Crystal record: Rb3RhF6 (P-3m1)

This crystal was modelled from Rb3RhCl6 (P-3m1; itself a constructed crystal) by replacing Cl by F.

Structure relaxed by HSE06 in our DFT code. Also run on that structure: HLE17 (VASP). Relaxed separately: r2SCAN (our DFT code) and the machine-learned potential SevenNet-0.

Computing times, on virtual CPUs of a shared AMD EPYC server
Method | k-points | One run
HSE06 (our DFT code) | 5×5×4 | 45 s on 2 CPUs
HSE06 (VASP) | 3×3×3 | not given
r2SCAN (our DFT code) | 5×5×4 | 29 s on 1 CPU
HLE17 (VASP) | 5×5×4 | not given
MN15 (VASP) | 3×3×2 | not given
SevenNet-0 | n/a | under 1 s on 1 CPU
PBEsol+DMFT (w2dynamics) | 6×6×6 | not given
One run is the wall time to compute the 10-atom cell from scratch, at fixed geometry with those k-points, plus any analysis of its bands, orbitals and charges, which differs between methods. Semilocal runs correct the energies, forces and stresses of HSE06 (VASP) for a coarse k-mesh, and a single run's time leaves them out. DMFT's k-points and times are for primitive cells, which can have fewer atoms, and one run covers its bands and all the iterations of its loop.

HLE17 is the meta-GGA TPSS with its exchange raised by a quarter and its correlation halved, for band gaps.

The crystal is trigonal, P-3m1 (No. 164), with a = 6.232 Å, c = 6.916 Å. Its sites are F 6i (0.2970, 0.1485, 0.332); Rb 1a (0, 0, 0), 2d (1/3, 2/3, 0.385); Rh 1b (0, 0, 1/2).

Property | Method and value
Band gap (eV) | HSE06 gives 4.72, r2SCAN gives 2.81, HLE17 gives 2.88
Formation energy (eV/atom) | HSE06 gives −2.501, r2SCAN gives −2.577, SevenNet-0 gives −2.326
Volume per atom (Å³) | HSE06 gives 23.26, r2SCAN gives 22.11, SevenNet-0 gives 23.55
Bulk modulus (GPa) | SevenNet-0 gives 13
Shear modulus (GPa) | SevenNet-0 gives 8
Debye temperature from elasticity (K) | SevenNet-0 gives 182

In HSE06 the gap is direct. MN15 typically makes a semiconductor's gap 1.1 eV too wide. The hybrid MN15 in the program VASP disagrees on the band gap, giving 7.14 eV. Dynamical mean-field theory (PBEsol+DMFT in w2dynamics; U = 4.5 eV and J = 0.67 eV on Rh d; a static U of 12 eV on F p) describes the paramagnet at 600 K. Such results depend on U and J, and a gap is typically 0.6 eV off. The paramagnet is an insulator, whose states are 86% Rh d just below the gap and 81% just above. It has a gap of about 3.8 eV and no large unscreened d moment.

At 0 K, PBEsol in our DFT code finds it unstable, with imaginary vibration at the zone centre (down to 37i cm⁻¹).